Relaxed structures from a DFT study of a free-standing 1.77 nm thick (110) film of Ir (Fm-3m); 13 atomic layers

They can include metastable forms, forms that only their symmetry keeps from distorting, and reference structures, such as a clean host or a free molecule. Many lattices were held, and may come from another functional.

A film (13 Ir atoms), relaxed in PBEsol:
13
Lattice="2.724 0 0 0 3.8524 0 0 0 31.3" pbc="T T F"
Ir 0 0 7.674
Ir 1.362 1.926 8.843
Ir 0 0 10.269
Ir 1.362 1.926 11.605
Ir 0 0 12.925
Ir 1.362 1.926 14.302
Ir 0 0 15.65
Ir 1.362 1.926 16.998
Ir 0 0 18.375
Ir 1.362 1.926 19.695
Ir 0 0 21.031
Ir 1.362 1.926 22.457
Ir 0 0 23.626

A film (13 Ir atoms), relaxed in r2SCAN:
13
Lattice="2.724 0 0 0 3.8524 0 0 0 31.3" pbc="T T F"
Ir 0 0 7.612
Ir 1.362 1.926 8.783
Ir 0 0 10.226
Ir 1.362 1.926 11.577
Ir 0 0 12.902
Ir 1.362 1.926 14.294
Ir 0 0 15.65
Ir 1.362 1.926 17.006
Ir 0 0 18.398
Ir 1.362 1.926 19.723
Ir 0 0 21.074
Ir 1.362 1.926 22.517
Ir 0 0 23.688
